Relaxed crystal structures

Pd3Be (Pnma), relaxed in r2SCAN:
{"group": "Pnma", "cell": {"a": 5.747, "b": 7.506, "c": 4.876}, "sites": [["Pd", "4c", 0.0283, 0.25, 0.8668], ["Pd", "8d", 0.1859, 0.06, 0.3484], ["Be", "4c", 0.888, 0.25, 0.4267]]}

NaPd3 (R-3m), relaxed in r2SCAN:
{"group": "R-3m", "cell": {"a": 5.296, "c": 26.131}, "sites": [["Na", "3a", 0, 0, 0], ["Na", "6c", 0, 0, 0.142], ["Pd", "3b", 0, 0, 0.5], ["Pd", "6c", 0, 0, 0.3327], ["Pd", "18h", 0.5012, 0.4988, 0.0846]]}
